Relaxed surfaces of RbAs2Cu5PtAl (P3m1)

Miller indices refer to the conventional cell with roughly a = 4.1 Å, c = 12.0 Å. A slab's termination, or an adsorbate's site, needn't be the most stable one. Unless it was free, the lattice is the bulk crystal's, which may come from another functional.

A (0001) slab (2 Al, 4 As, 10 Cu, 2 Pt and 2 Rb atoms), relaxed in r2SCAN with the first 10 atoms held:
20
Lattice="4.122 0 0 0 7.1395 0 0 0 27.8316" pbc="T T F"
Cu 2.061 1.19 12.004
Cu 0 4.76 12.004
Pt 0 2.38 13.223
Pt 2.061 5.95 13.223
Al 0 0 13.915
Al 2.061 3.57 13.915
Cu 2.061 1.19 14.783
Cu 0 4.76 14.783
Cu 0 2.38 15.852
Cu 2.061 5.95 15.852
Rb 0 7.104 8.164
As 0 2.392 10.624
As 2.061 5.939 10.634
Cu 2.061 3.566 11.184
Cu 0 0.004 11.337
Cu 2.061 3.564 16.492
Cu 0 0.006 16.647
As 2.061 1.18 17.244
As 0 4.771 17.228
Rb 2.061 3.611 19.664

A (11-20) slab (5 Al, 10 As, 25 Cu, 5 Pt and 5 Rb atoms), relaxed in r2SCAN:
50
Lattice="7.1395 0 0 0 11.9316 0 0 0 24.144" pbc="T T F"
Rb 7.086 11.726 7.183
As 2.747 2.814 7.647
Pt 2.357 5.211 7.937
Cu 4.804 6.652 7.879
Cu 0.421 3.254 8.049
Cu 4.872 4.129 8.006
Al 7.093 5.686 7.967
As 4.706 9.011 7.968
Cu 2.516 7.765 8.173
Cu 6.979 8.153 8.178
Rb 3.539 0.031 9.634
As 6.014 2.645 9.774
Cu 3.576 3.265 9.948
Al 3.531 5.959 9.94
As 1.116 9.369 9.897
Cu 1.092 6.844 9.97
Cu 1.257 4.126 10.137
Cu 3.516 8.761 10.122
Pt 5.916 5.222 10.17
Cu 5.795 7.877 10.246
Rb 7.137 0.195 12.072
As 2.361 2.76 12.072
Cu 6.994 3.532 12.072
Cu 4.538 4.061 12.072
Pt 2.307 5.458 12.072
Al 7.072 6.242 12.072
Cu 4.55 6.847 12.072
Cu 2.224 8.024 12.072
Cu 7.13 8.907 12.072
As 4.74 9.43 12.072
Cu 5.795 7.877 13.898
Cu 1.257 4.126 14.007
Pt 5.916 5.222 13.974
Cu 3.516 8.761 14.022
Cu 3.576 3.265 14.196
Al 3.531 5.959 14.204
Cu 1.092 6.844 14.174
As 1.116 9.369 14.247
As 6.014 2.645 14.37
Rb 3.539 0.031 14.511
Cu 2.516 7.765 15.971
Cu 6.979 8.153 15.966
Cu 0.421 3.254 16.095
Cu 4.872 4.129 16.138
Pt 2.357 5.211 16.207
Al 7.093 5.686 16.177
As 4.706 9.011 16.176
Cu 4.804 6.652 16.265
As 2.747 2.814 16.497
Rb 7.086 11.726 16.961

A (11-22) slab (6 Al, 12 As, 30 Cu, 6 Pt and 6 Rb atoms), relaxed in r2SCAN with the first 24 atoms held:
60
Lattice="7.1395 0 0 0 12.6236 0 0 0 27.7982" pbc="T T F"
As 2.38 1.17 11.846
Cu 3.57 7.434 11.829
Cu 0 1.788 12.059
As 1.19 8.09 12.056
Cu 4.76 2.468 12.294
Pt 2.38 3.62 12.692
Al 0 4.274 12.918
Rb 3.57 10.587 12.919
Cu 4.76 5.095 13.202
Cu 2.38 6.105 13.551
As 5.95 0.497 13.794
Cu 0 6.761 13.777
Cu 3.57 1.115 14.007
As 4.76 7.417 14.004
Cu 1.19 1.795 14.242
Pt 5.95 2.947 14.64
Al 3.57 3.601 14.866
Rb 0 9.914 14.867
Cu 1.19 4.422 15.15
Cu 5.95 5.432 15.499
Cu 3.57 6.088 15.726
As 2.38 12.448 15.742
Cu 0 0.442 15.955
As 1.19 6.744 15.952
As 2.533 2.711 7.92
Rb 3.914 12.115 7.933
Cu 0.194 3.349 8.354
Cu 4.725 3.872 8.552
Pt 2.361 4.987 8.817
Al 0.036 5.733 9.033
Cu 4.712 6.384 9.291
As 6.027 1.826 9.707
Cu 2.304 7.369 9.77
As 4.581 8.676 9.93
Cu 3.66 2.151 10.04
Cu 6.884 7.943 10.014
Cu 1.392 3.008 10.382
Pt 6.081 4.21 10.725
Rb 0.061 11.271 10.68
Al 3.619 4.828 10.913
Cu 1.184 5.742 11.306
Cu 5.861 6.62 11.698
Cu 4.797 1.245 16.118
Pt 2.372 2.284 16.544
Al 7.102 3.011 16.869
Cu 4.618 3.8 17.083
Rb 3.474 9.2 17.133
Cu 2.144 4.803 17.337
Cu 7.069 5.74 17.719
Cu 3.843 12.467 17.754
As 6.196 11.751 17.88
As 4.707 6.085 18.011
Cu 1.284 0.489 18.098
Pt 5.977 1.515 18.463
Al 3.611 2.112 18.741
Cu 1.236 2.878 19.047
Cu 6.039 4.01 19.105
Cu 3.415 4.486 19.338
As 1.102 5.125 19.771
Rb 6.8 8.331 19.888

A (22-43) slab (11 Al, 22 As, 55 Cu, 11 Pt and 11 Rb atoms), relaxed in r2SCAN with the first 41 atoms held:
110
Lattice="7.1395 0 0 3.5698 24.6513 0 0 0 27.5332" pbc="T T F"
Al 7.14 17.306 11.766
As 2.38 1.543 11.94
Cu 4.76 18.147 11.984
Cu 7.14 2.176 12.104
Cu 4.76 2.872 12.285
Rb 3.57 11.015 12.265
Cu 9.519 19.182 12.252
Cu 7.14 19.853 12.426
Pt 2.38 4.052 12.59
As 4.76 20.525 12.6
Al 7.14 4.722 12.764
As 5.95 13.61 12.938
Cu 4.76 5.563 12.982
Cu 3.57 14.243 13.102
Cu 2.38 6.597 13.25
Cu 8.329 14.939 13.282
Rb 7.14 23.082 13.263
Cu 7.14 7.269 13.424
As 4.76 7.941 13.598
Pt 5.95 16.119 13.588
Al 3.57 16.789 13.761
As 5.95 1.026 13.935
Cu 8.329 17.63 13.979
Cu 3.57 1.659 14.099
Cu 5.95 18.665 14.247
Cu 1.19 2.355 14.28
Rb 7.14 10.498 14.261
Cu 3.57 19.336 14.421
Pt 5.95 3.535 14.585
As 8.329 20.008 14.595
Al 3.57 4.205 14.759
As 2.38 13.094 14.933
Cu 1.19 5.046 14.977
Cu 7.14 13.726 15.097
Cu 5.95 6.081 15.245
Cu 4.76 14.423 15.277
Rb 3.57 22.565 15.258
Cu 3.57 6.752 15.419
As 1.19 7.424 15.593
Pt 2.38 15.602 15.583
Al 7.14 16.272 15.757
As 2.55 2.701 7.899
Rb 7.547 24.168 8.152
Cu 7.357 3.335 8.273
Cu 4.762 3.902 8.435
Pt 2.399 5.04 8.602
Al 7.205 5.755 8.752
Cu 4.768 6.442 8.918
As 6.093 14.921 8.911
Rb 7.12 11.552 9.089
Cu 3.73 15.524 9.307
Cu 2.396 7.472 9.402
Cu 6.956 8.026 9.547
As 4.653 8.733 9.499
Cu 8.263 16.116 9.463
Pt 5.881 17.24 9.635
As 6.023 1.996 9.773
Al 3.53 17.935 9.773
Cu 8.242 18.645 9.95
Cu 3.649 2.366 10.069
Cu 1.383 3.282 10.346
Cu 5.911 19.701 10.368
Cu 3.387 20.273 10.445
As 8.194 20.976 10.428
Pt 6.069 4.465 10.598
Al 3.612 5.148 10.725
As 2.428 14.127 10.786
Rb 3.667 23.6 10.988
Cu 1.148 6.089 11.051
Cu 7.206 14.511 11.072
Cu 5.805 6.981 11.348
Cu 4.925 15.363 11.348
Cu 3.538 7.859 11.497
As 8.29 8.526 11.518
Pt 2.441 16.606 11.62
Cu 4.673 17.142 15.941
As 2.493 0.388 16.114
Cu 7.193 1.109 16.124
Cu 9.323 18.191 16.113
Cu 4.819 1.892 16.189
Cu 7.059 18.994 16.409
Pt 2.389 2.966 16.495
Rb 3.502 9.931 16.563
As 4.692 19.498 16.741
Al 7.134 3.728 16.792
Cu 4.649 4.517 16.951
Cu 3.815 13.212 17.036
Cu 2.182 5.544 17.112
As 6.184 12.545 17.121
Cu 8.433 13.9 17.224
Cu 7.103 6.508 17.423
Pt 6.026 14.975 17.531
Rb 7.185 21.978 17.603
As 4.73 6.879 17.687
Al 3.664 15.585 17.748
Cu 4.001 0.591 18.016
Cu 8.387 16.381 17.987
Cu 6.014 17.497 18.006
Cu 3.396 17.964 18.147
As 9.91 24.582 18.179
Cu 1.378 1.301 18.256
Pt 6.033 2.36 18.509
As 8.222 18.665 18.58
Al 3.646 2.945 18.708
Cu 6.081 4.897 18.94
Cu 1.283 3.758 18.972
Cu 3.45 5.368 19.127
Rb 6.84 9.257 19.357
As 1.138 6.054 19.517
Rb 3.441 21.052 19.723

A (11-21) slab (6 Al, 12 As, 30 Cu, 6 Pt and 6 Rb atoms), relaxed in r2SCAN with the first 22 atoms held:
60
Lattice="7.1395 0 0 3.5698 12.1083 0 0 0 27.6293" pbc="T T F"
Rb 3.57 11.388 11.556
As 2.38 1.922 12.012
Cu 7.14 2.566 12.123
Cu 4.76 3.275 12.246
Pt 2.38 4.476 12.453
Al 7.14 5.157 12.571
Cu 4.76 6.013 12.719
Cu 2.38 7.067 12.901
Cu 7.14 7.75 13.019
As 4.76 8.434 13.137
Rb 7.14 11.038 13.586
As 5.95 1.571 14.043
Cu 3.57 2.215 14.154
Cu 1.19 2.924 14.276
Pt 5.95 4.125 14.484
Al 3.57 4.807 14.602
Cu 8.329 5.662 14.75
Cu 5.95 6.716 14.931
Cu 3.57 7.4 15.05
As 8.329 8.083 15.168
Rb 3.57 10.687 15.617
As 2.38 1.22 16.074
As 2.523 2.801 7.905
Cu 7.328 3.475 8.228
Rb 7.22 11.608 8.232
Cu 4.728 4.018 8.344
Pt 2.375 5.19 8.411
Al 7.186 5.925 8.502
Cu 4.739 6.592 8.618
Cu 2.355 7.68 8.997
As 4.623 8.923 8.988
Cu 6.924 8.247 9.109
As 6.025 2.205 9.823
Cu 3.658 2.561 10.069
Cu 1.398 3.502 10.274
Pt 6.078 4.733 10.429
Al 3.614 5.405 10.51
Cu 8.292 6.396 10.765
Cu 5.807 7.296 10.978
As 8.288 8.871 11.02
Cu 3.534 8.17 11.051
Cu 7.099 1.853 16.2
Cu 4.771 2.712 16.221
Pt 2.36 3.795 16.477
Al 7.089 4.524 16.68
Cu 4.622 5.362 16.764
Cu 2.162 6.419 16.842
Cu 7.039 7.253 17.067
As 4.677 7.75 17.38
Cu 3.879 1.508 18.043
Rb 7.123 10.349 17.98
As 6.226 0.835 18.316
Cu 1.308 2.221 18.275
Pt 5.995 3.288 18.496
Al 3.621 3.901 18.663
Cu 5.994 5.852 18.777
Cu 8.372 4.745 18.854
Cu 3.372 6.319 18.892
As 8.197 7.081 19.244
Rb 3.378 9.549 20.173

A (22-41) slab (10 Al, 20 As, 50 Cu, 10 Pt and 10 Rb atoms), relaxed in r2SCAN with the first 40 atoms held:
100
Lattice="7.1395 0 0 3.5698 23.9521 0 0 0 25.9361" pbc="T T F"
As 5.95 14.362 11.03
Cu 3.57 15.013 11.086
Cu 8.329 15.73 11.148
Pt 5.95 16.944 11.253
Al 3.57 17.634 11.313
Cu 8.329 18.499 11.387
Cu 5.95 19.564 11.479
Cu 3.57 20.255 11.539
As 8.329 20.947 11.599
Rb 3.57 23.579 11.826
As 2.38 2.298 12.057
Cu 7.14 2.949 12.113
Cu 4.76 3.666 12.175
Pt 2.38 4.88 12.28
Al 7.14 5.569 12.339
Cu 4.76 6.434 12.414
Cu 2.38 7.499 12.506
Cu 7.14 8.191 12.566
As 4.76 8.882 12.625
Rb 7.14 11.514 12.853
As 2.38 14.185 13.083
Cu 7.14 14.836 13.14
Cu 4.76 15.553 13.202
Pt 9.519 16.767 13.306
Al 7.14 17.456 13.366
Cu 4.76 18.322 13.441
Cu 9.519 19.387 13.533
Cu 7.14 20.078 13.592
As 4.76 20.769 13.652
Rb 7.14 23.401 13.879
As 5.95 2.12 14.11
Cu 3.57 2.771 14.166
Cu 1.19 3.488 14.228
Pt 5.95 4.702 14.333
Al 3.57 5.392 14.393
Cu 1.19 6.257 14.467
Cu 5.95 7.322 14.559
Cu 3.57 8.013 14.619
As 8.329 8.705 14.679
Rb 3.57 11.337 14.906
As 2.573 2.837 7.857
Rb 7.204 11.8 7.891
Cu 7.356 3.46 8.142
Cu 4.744 4.081 8.208
Pt 2.356 5.244 8.18
Al 7.15 5.91 8.226
Cu 4.744 6.637 8.243
As 4.686 8.987 8.437
Cu 2.43 7.763 8.598
Cu 6.992 8.299 8.638
Rb 7.202 23.531 8.574
As 2.527 14.662 8.836
Cu 7.3 15.19 9.116
Cu 4.801 15.959 9.144
Pt 9.546 17.078 9.206
Al 7.179 17.685 9.205
Cu 4.8 18.52 9.252
Cu 9.631 19.601 9.522
Cu 7.121 20.108 9.542
As 4.773 20.874 9.471
As 6.019 2.379 9.826
Cu 3.655 2.815 10.072
Cu 1.386 3.744 10.192
Pt 6.043 4.944 10.269
Al 3.598 5.667 10.255
Cu 1.145 6.64 10.42
Rb 3.624 11.757 10.359
As 8.305 9.141 10.507
Cu 5.793 7.554 10.554
Cu 3.554 8.514 10.585
Cu 3.625 14.643 15.203
Cu 8.386 15.404 15.172
Pt 5.936 16.539 15.273
As 6.06 13.917 15.362
Al 3.548 17.32 15.455
Cu 8.227 18.14 15.475
Cu 5.747 19.188 15.459
Cu 3.505 20.12 15.603
As 8.265 20.616 15.825
Cu 7.36 2.639 16.169
Cu 4.84 3.324 16.239
Rb 3.577 23.282 16.226
As 2.606 1.957 16.343
Pt 2.43 4.421 16.366
Al 7.218 5.102 16.471
Cu 2.498 6.97 16.486
Cu 4.815 5.885 16.57
Cu 7.122 7.542 16.562
As 4.764 8.244 16.774
Cu 7.556 14.41 17.188
Cu 4.918 15.215 17.281
As 2.759 13.881 17.403
Pt 9.567 16.312 17.389
Cu 9.626 18.876 17.407
Al 7.172 16.833 17.468
Cu 7.003 19.282 17.475
Cu 4.827 17.746 17.606
Rb 7.115 10.95 17.673
As 4.685 20.109 17.771
Rb 7 22.623 18.51

A (01-12) slab (4 Al, 8 As, 20 Cu, 4 Pt and 4 Rb atoms), relaxed in r2SCAN with the first 14 atoms held:
40
Lattice="4.122 0 0 0 13.9046 0 0 0 28.1137" pbc="T T F"
Cu 0 6.511 12.365
Pt 2.061 8.785 12.39
Cu 0 10.735 12.61
Cu 2.061 12.859 12.726
As 2.061 6.561 13.721
Cu 0 8.351 14.037
Rb 0 3.65 14.077
Al 2.061 10.601 14.077
Cu 0 12.875 14.103
As 2.061 0.772 14.412
Cu 2.061 8.344 15.428
Pt 0 10.618 15.454
Cu 2.061 12.568 15.673
Cu 0 0.787 15.789
Rb 0 12.368 7.272
As 2.061 9.762 7.355
Al 2.061 7.265 8.205
Cu 0 8.83 8.226
Pt 0 6.439 9.258
Cu 2.061 4.811 9.567
Cu 2.061 9.336 9.718
Cu 0 10.71 9.926
As 0 4.439 10.748
Rb 2.061 1.625 10.862
Cu 2.061 6.716 10.946
Al 0 8.448 10.88
As 0 12.781 11.148
Cu 2.061 11.181 11.195
As 0 8.299 16.69
Cu 2.061 0.73 16.924
Cu 2.061 10.311 17.184
Al 0 12.328 17.226
As 0 2.777 17.731
Rb 2.061 5.767 18.088
Cu 0 0.539 18.502
Cu 0 9.782 18.505
Pt 2.061 12.725 18.583
Cu 2.061 2.159 18.74
As 2.061 10.455 19.777
Cu 0 11.823 19.773

A (21-33) slab (9 Al, 18 As, 45 Cu, 9 Pt and 9 Rb atoms), relaxed in r2SCAN with the first 35 atoms held:
90
Lattice="10.9058 0 0 0.779 12.5995 0 0 0 28.2099" pbc="T T F"
Cu 2.337 0.972 11.978
As 4.674 0.209 12.194
As 3.895 7.19 12.188
Rb 10.127 9.981 12.184
Cu 6.232 6.389 12.391
Cu 8.569 5.587 12.594
Cu 10.906 4.43 12.676
Al 2.337 3.463 12.823
Pt 4.674 2.664 13.027
Cu 7.011 1.365 13.061
Cu 9.348 0.539 13.256
As 10.906 6.757 13.465
Rb 6.232 9.548 13.462
As 1.558 12.375 13.472
Cu 2.337 5.955 13.668
Cu 4.674 5.154 13.871
Cu 7.011 3.997 13.954
Al 9.348 3.03 14.101
Cu 3.116 0.932 14.339
Pt 0.779 2.23 14.304
Cu 5.453 0.106 14.533
As 7.011 6.323 14.743
Rb 2.337 9.114 14.74
As 8.569 11.942 14.749
Cu 9.348 5.522 14.946
Cu 0.779 4.72 15.149
Cu 3.116 3.563 15.231
Al 5.453 2.596 15.378
Cu 10.127 0.498 15.616
Pt 7.79 1.797 15.582
Cu 2.337 12.272 15.811
As 3.116 5.89 16.021
Rb 9.348 8.681 16.018
As 4.674 11.509 16.027
Cu 5.453 5.088 16.224
Rb 9.348 11.956 7.701
As 5.955 1.627 8.199
Cu 3.612 2.144 8.229
Cu 1.27 3.2 8.174
Al 3.243 4.6 8.97
Cu 0.98 5.636 8.956
Pt 5.533 3.834 9.161
As 1.724 1.071 9.305
Cu 7.907 2.667 9.317
Cu 10.356 1.835 9.54
As 0.866 7.913 9.526
Rb 3.639 10.392 9.945
Cu 7.731 5.164 9.987
Cu 2.953 6.854 10.007
Al 10.049 4.299 10.101
Cu 5.397 6.224 10.118
Cu 9.763 6.759 10.124
Cu 6.196 1.237 10.612
Cu 3.863 2.292 10.607
Pt 1.494 3.567 10.609
As 7.542 7.436 10.66
As 8.615 0.665 10.847
Cu 3.802 4.853 11.437
Cu 1.085 6.195 11.425
Al 6.231 3.846 11.505
Pt 8.612 3.092 11.776
Cu 10.926 1.812 11.889
Cu 7.761 4.32 16.245
Cu 10.029 3.123 16.512
Al 1.581 2.235 16.661
Pt 3.958 1.343 16.837
Cu 7.899 12.178 16.928
As 10.116 5.496 17.379
Cu 1.576 4.819 17.531
Rb 5.477 8.255 17.49
Cu 6.272 2.818 17.578
Cu 3.832 3.841 17.565
As 1.25 11.063 17.737
Pt 0.085 0.907 18.059
Al 8.624 1.636 18.095
Cu 5.77 11.726 18.123
Cu 3.26 12.346 18.22
Cu 9.909 11.673 18.363
Cu 8.458 4.139 18.546
Cu 10.943 3.377 18.78
As 7.814 10.563 18.811
As 6.143 5.02 18.878
Cu 2.324 2.188 19.051
Rb 1.752 7.777 19.129
Al 4.7 1.417 19.205
Pt 6.915 0.416 19.361
Cu 6.712 2.868 19.871
Cu 4.301 3.793 19.91
As 2.005 4.367 19.907
Rb 8.424 7.164 20.32

A (01-11) slab (3 Al, 6 As, 15 Cu, 3 Pt and 3 Rb atoms), relaxed in r2SCAN with the first 10 atoms held:
30
Lattice="4.122 0 0 -2.061 12.4542 0 0 0 25.5676" pbc="T T F"
Al 2.061 6.72 11.37
Cu 0 8.917 11.955
Cu 2.061 4.2 12.124
Pt 0 6.398 12.708
As 2.061 10.587 12.697
Rb 2.061 1.005 13.08
Cu 2.061 8.234 13.401
As 0 3.915 13.451
Cu 0 10.264 14.036
Cu 2.061 5.571 14.198
Al 0 5.965 8.133
Cu 2.061 7.782 8.766
Cu 0 3.45 8.869
Rb 2.061 12.279 9.043
As 0 9.402 9.113
Pt 2.061 5.243 9.194
As 2.061 2.798 9.895
Cu 0 7.266 10.147
Cu 2.061 9.31 10.641
Cu 0 4.712 10.849
Al 0 7.653 14.832
Cu 2.061 9.89 15.141
Cu 0 5.031 15.503
Pt 2.061 7.606 16.23
As 0 11.709 16.372
Cu 0 9.342 16.62
As 2.061 5.195 17.04
Cu 2.061 10.925 17.218
Rb 0 2.159 17.267
Cu 0 6.565 17.316

A (13-41) slab (11 Al, 22 As, 55 Cu, 11 Pt and 11 Rb atoms), relaxed in r2SCAN with the first 43 atoms held:
110
Lattice="12.6236 0 0 4.7109 14.0958 0 0 0 26.6962" pbc="T T F"
Cu 5.16 1.892 11.397
Cu 10.816 6.631 11.408
Rb 4.02 11.313 11.403
Pt 8.331 7.462 11.625
Cu 13.491 12.367 11.679
As 5.881 8.28 11.839
Al 11.004 13.198 11.897
As 11.455 4.007 11.951
Cu 8.518 14.029 12.114
Cu 9.133 4.783 12.154
Rb 0.655 0.986 12.39
Cu 6.506 5.661 12.384
Cu 12.162 10.4 12.394
Pt 9.677 11.231 12.612
Cu 10.126 2.04 12.666
As 7.227 12.049 12.826
Al 7.639 2.871 12.883
As 12.801 7.776 12.937
Cu 5.153 3.702 13.101
Cu 10.479 8.552 13.141
Cu 8.797 0.073 13.381
Rb 2.001 4.755 13.377
Cu 7.852 9.43 13.37
Pt 6.312 0.904 13.598
Cu 11.472 5.809 13.653
As 3.862 1.723 13.813
Al 8.985 6.64 13.87
As 14.147 11.545 13.924
Cu 6.499 7.471 14.088
Cu 11.825 12.321 14.127
Cu 10.143 3.842 14.368
Rb 3.347 8.524 14.363
Cu 9.198 13.199 14.357
Pt 7.658 4.673 14.585
Cu 12.818 9.578 14.639
As 5.208 5.492 14.799
As 10.782 1.218 14.911
Al 10.331 10.409 14.857
Cu 8.46 1.994 15.114
Cu 7.845 11.24 15.074
Cu 5.833 2.872 15.344
Cu 11.489 7.612 15.354
Rb 4.693 12.294 15.35
Rb 16.826 13.838 7.854
As 10.467 3.039 7.974
Al 10.113 11.996 8.248
Cu 8.285 3.708 8.382
Cu 7.519 12.488 8.48
Cu 5.855 4.371 8.687
Pt 8.748 10.113 8.738
As 6.294 10.468 8.717
Rb 2.92 8.046 8.815
Cu 11.277 9.496 8.813
As 11.896 7.078 8.867
Cu 9.146 1.363 8.997
Al 6.714 1.924 8.966
Rb 13.622 3.977 9.008
Cu 10.357 5.232 8.991
Cu 9.571 7.623 9.096
Cu 4.217 2.412 9.255
Cu 7.074 8.245 9.463
Cu 12.63 13.328 9.598
Pt 10.151 14.043 9.581
As 2.925 0.467 9.667
Al 8.027 5.787 9.752
As 13.389 10.614 9.921
Cu 5.603 6.404 10.275
Cu 11.193 11.414 10.31
Cu 9.774 3.192 10.451
As 4.234 4.472 10.494
Cu 8.59 12.161 10.541
Pt 7.029 3.707 10.775
Cu 12.382 8.504 10.754
As 10.047 0.205 10.884
Al 9.712 9.409 10.893
Cu 7.149 10.253 11.081
Cu 7.773 1.114 11.192
Pt 8.995 8.415 15.535
Cu 14.188 13.335 15.66
Al 6.813 0.127 15.845
Cu 9.841 5.757 15.875
As 6.562 9.295 15.922
Cu 4.062 0.991 16.007
As 12.451 5.105 16.169
Cu 12.805 11.401 16.163
Cu 11.087 3.12 16.44
Cu 6.059 6.884 16.443
Pt 10.423 12.125 16.611
Al 8.657 3.758 16.931
As 8.078 12.851 17.028
As 13.68 9.07 17.141
Cu 11.297 9.576 17.068
Cu 9.549 1.232 17.204
Cu 6.179 4.513 17.265
Cu 8.734 10.32 17.25
Pt 7.082 1.936 17.476
Cu 12.374 7.17 17.527
Al 9.927 7.576 17.719
As 4.673 2.548 17.805
Cu 7.531 8.207 17.828
Cu 12.649 13.392 17.807
Cu 5.251 0.175 17.928
Cu 10.823 5.154 17.922
Rb 0.995 1.3 17.961
Rb 2.866 5.566 17.997
As 15.063 13.209 18.046
Cu 14.014 11.175 18.155
Pt 8.381 5.784 18.25
As 6.101 6.513 18.8
Rb 4.573 9.874 18.963
